Relaxed structures: InFeB2O6

In InFeB2O6, one In atom in 4 was replaced by Al, Zn or Pb. All runs used one cell of 40 atoms, in which the atoms and the lattice relaxed.

InFeB2O6 (R-3), spin-polarized, not the ground state, relaxed in r2SCAN:
{"group": "R-3", "cell": {"a": 4.739, "c": 15.001}, "sites": [["B", "6c", 0, 0, 0.2542], ["Fe", "3a", 0, 0, 0], ["In", "3b", 0, 0, 0.5], ["O", "18f", 0.0169, 0.7184, 0.7467]]}

InFeB2O6 (R-3), spin-polarized, not the ground state, relaxed in PBEsol:
{"group": "R-3", "cell": {"a": 4.746, "c": 14.93}, "sites": [["B", "6c", 0, 0, 0.2542], ["Fe", "3a", 0, 0, 0], ["In", "3b", 0, 0, 0.5], ["O", "18f", 0.0179, 0.7185, 0.7467]]}

InFeB2O6 (R-3), spin-polarized, not the ground state, relaxed in r2SCAN+rVV10:
{"group": "R-3", "cell": {"a": 4.733, "c": 14.915}, "sites": [["B", "6c", 0, 0, 0.2541], ["Fe", "3a", 0, 0, 0], ["In", "3b", 0, 0, 0.5], ["O", "18f", 0.0171, 0.2989, 0.7468]]}

Al substituting for In in InFeB2O6 (R-3), 1 in 4, spin-polarized, not the ground state, relaxed in r2SCAN:
{"group": "R-3", "cell": {"a": 9.387, "c": 14.823}, "sites": [["Al", "3b", 0, 0, 0.5], ["B", "6c", 0, 0, 0.256], ["B", "18f", 0.0082, 0.5018, 0.2509], ["Fe", "3a", 0, 0, 0], ["Fe", "9e", 0, 0.5, 0], ["In", "9d", 0, 0.5, 0.5], ["O", "18f", 0.0077, 0.8579, 0.2546], ["O", "18f", 0.0082, 0.3553, 0.255], ["O", "18f", 0.018, 0.8385, 0.5774], ["O", "18f", 0.0301, 0.1905, 0.0806]]}

Al substituting for In in InFeB2O6 (R-3), 1 in 4, spin-polarized, not the ground state, relaxed in PBEsol:
{"group": "R-3", "cell": {"a": 9.4, "c": 14.759}, "sites": [["Al", "3b", 0, 0, 0.5], ["B", "6c", 0, 0, 0.256], ["B", "18f", 0.0083, 0.5021, 0.2509], ["Fe", "3a", 0, 0, 0], ["Fe", "9e", 0, 0.5, 0], ["In", "9d", 0, 0.5, 0.5], ["O", "18f", 0.0083, 0.858, 0.2546], ["O", "18f", 0.0088, 0.3554, 0.2551], ["O", "18f", 0.0175, 0.8383, 0.5775], ["O", "18f", 0.0301, 0.1901, 0.0804]]}

Al substituting for In in InFeB2O6 (R-3), 1 in 4, spin-polarized, not the ground state, relaxed in r2SCAN+rVV10:
{"group": "R-3", "cell": {"a": 9.375, "c": 14.742}, "sites": [["Al", "3b", 0, 0, 0.5], ["B", "6c", 0, 0, 0.2559], ["B", "18f", 0.0082, 0.502, 0.2509], ["Fe", "3a", 0, 0, 0], ["Fe", "9e", 0, 0.5, 0], ["In", "9d", 0, 0.5, 0.5], ["O", "18f", 0.0078, 0.8578, 0.2545], ["O", "18f", 0.0083, 0.3553, 0.255], ["O", "18f", 0.0176, 0.8383, 0.5775], ["O", "18f", 0.03, 0.1903, 0.0805]]}

Zn substituting for In in InFeB2O6 (R-3), 1 in 4, spin-polarized, not the ground state, relaxed in r2SCAN:
{"group": "R-3", "cell": {"a": 9.425, "c": 14.898}, "sites": [["B", "6c", 0, 0, 0.2549], ["B", "18f", 0.0042, 0.5035, 0.2542], ["Fe", "3a", 0, 0, 0], ["Fe", "9e", 0, 0.5, 0], ["In", "9d", 0, 0.5, 0.5], ["O", "18f", 0.0088, 0.8589, 0.253], ["O", "18f", 0.0098, 0.3603, 0.2535], ["O", "18f", 0.0139, 0.8261, 0.5873], ["O", "18f", 0.0264, 0.186, 0.0797], ["Zn", "3b", 0, 0, 0.5]]}

Zn substituting for In in InFeB2O6 (R-3), 1 in 4, spin-polarized, not the ground state, relaxed in PBEsol:
{"group": "R-3", "cell": {"a": 9.433, "c": 14.806}, "sites": [["B", "6c", 0, 0, 0.255], ["B", "18f", 0.0046, 0.5043, 0.2546], ["Fe", "3a", 0, 0, 0], ["Fe", "9e", 0, 0.5, 0], ["In", "9d", 0, 0.5, 0.5], ["O", "18f", 0.0093, 0.8589, 0.2529], ["O", "18f", 0.011, 0.361, 0.2536], ["O", "18f", 0.0123, 0.8252, 0.588], ["O", "18f", 0.0265, 0.1858, 0.0798], ["Zn", "3b", 0, 0, 0.5]]}

Zn substituting for In in InFeB2O6 (R-3), 1 in 4, spin-polarized, not the ground state, relaxed in r2SCAN+rVV10:
{"group": "R-3", "cell": {"a": 9.41, "c": 14.808}, "sites": [["B", "6c", 0, 0, 0.255], ["B", "18f", 0.0044, 0.5036, 0.2541], ["Fe", "3a", 0, 0, 0], ["Fe", "9e", 0, 0.5, 0], ["In", "9d", 0, 0.5, 0.5], ["O", "18f", 0.0088, 0.8587, 0.253], ["O", "18f", 0.01, 0.3602, 0.2535], ["O", "18f", 0.0135, 0.8262, 0.5871], ["O", "18f", 0.0264, 0.186, 0.0797], ["Zn", "3b", 0, 0, 0.5]]}

Pb substituting for In in InFeB2O6 (R-3), 1 in 4, spin-polarized, not the ground state, relaxed in r2SCAN:
{"group": "R-3", "cell": {"a": 9.529, "c": 15.178}, "sites": [["B", "6c", 0, 0, 0.2529], ["B", "18f", 0.0044, 0.5011, 0.7441], ["Fe", "3a", 0, 0, 0], ["Fe", "9e", 0, 0.5, 0], ["In", "9d", 0, 0.5, 0.5], ["O", "18f", 0.0086, 0.8597, 0.2522], ["O", "18f", 0.0099, 0.3627, 0.2506], ["O", "18f", 0.0171, 0.8171, 0.5933], ["O", "18f", 0.0233, 0.1809, 0.0795], ["Pb", "3b", 0, 0, 0.5]]}

Pb substituting for In in InFeB2O6 (R-3), 1 in 4, spin-polarized, not the ground state, relaxed in PBEsol:
{"group": "R-3", "cell": {"a": 9.536, "c": 15.12}, "sites": [["B", "6c", 0, 0, 0.2528], ["B", "18f", 0.0043, 0.5006, 0.7439], ["Fe", "3a", 0, 0, 0], ["Fe", "9e", 0, 0.5, 0], ["In", "9d", 0, 0.5, 0.5], ["O", "18f", 0.0091, 0.8597, 0.2521], ["O", "18f", 0.0109, 0.3635, 0.2501], ["O", "18f", 0.0159, 0.8159, 0.5942], ["O", "18f", 0.0229, 0.1804, 0.0793], ["Pb", "3b", 0, 0, 0.5]]}

Pb substituting for In in InFeB2O6 (R-3), 1 in 4, spin-polarized, not the ground state, relaxed in r2SCAN+rVV10:
{"group": "R-3", "cell": {"a": 9.517, "c": 15.084}, "sites": [["B", "6c", 0, 0, 0.2528], ["B", "18f", 0.0044, 0.5012, 0.7442], ["Fe", "3a", 0, 0, 0], ["Fe", "9e", 0, 0.5, 0], ["In", "9d", 0, 0.5, 0.5], ["O", "18f", 0.0087, 0.8597, 0.2521], ["O", "18f", 0.0099, 0.3625, 0.2505], ["O", "18f", 0.0171, 0.8172, 0.593], ["O", "18f", 0.0233, 0.1807, 0.0795], ["Pb", "3b", 0, 0, 0.5]]}
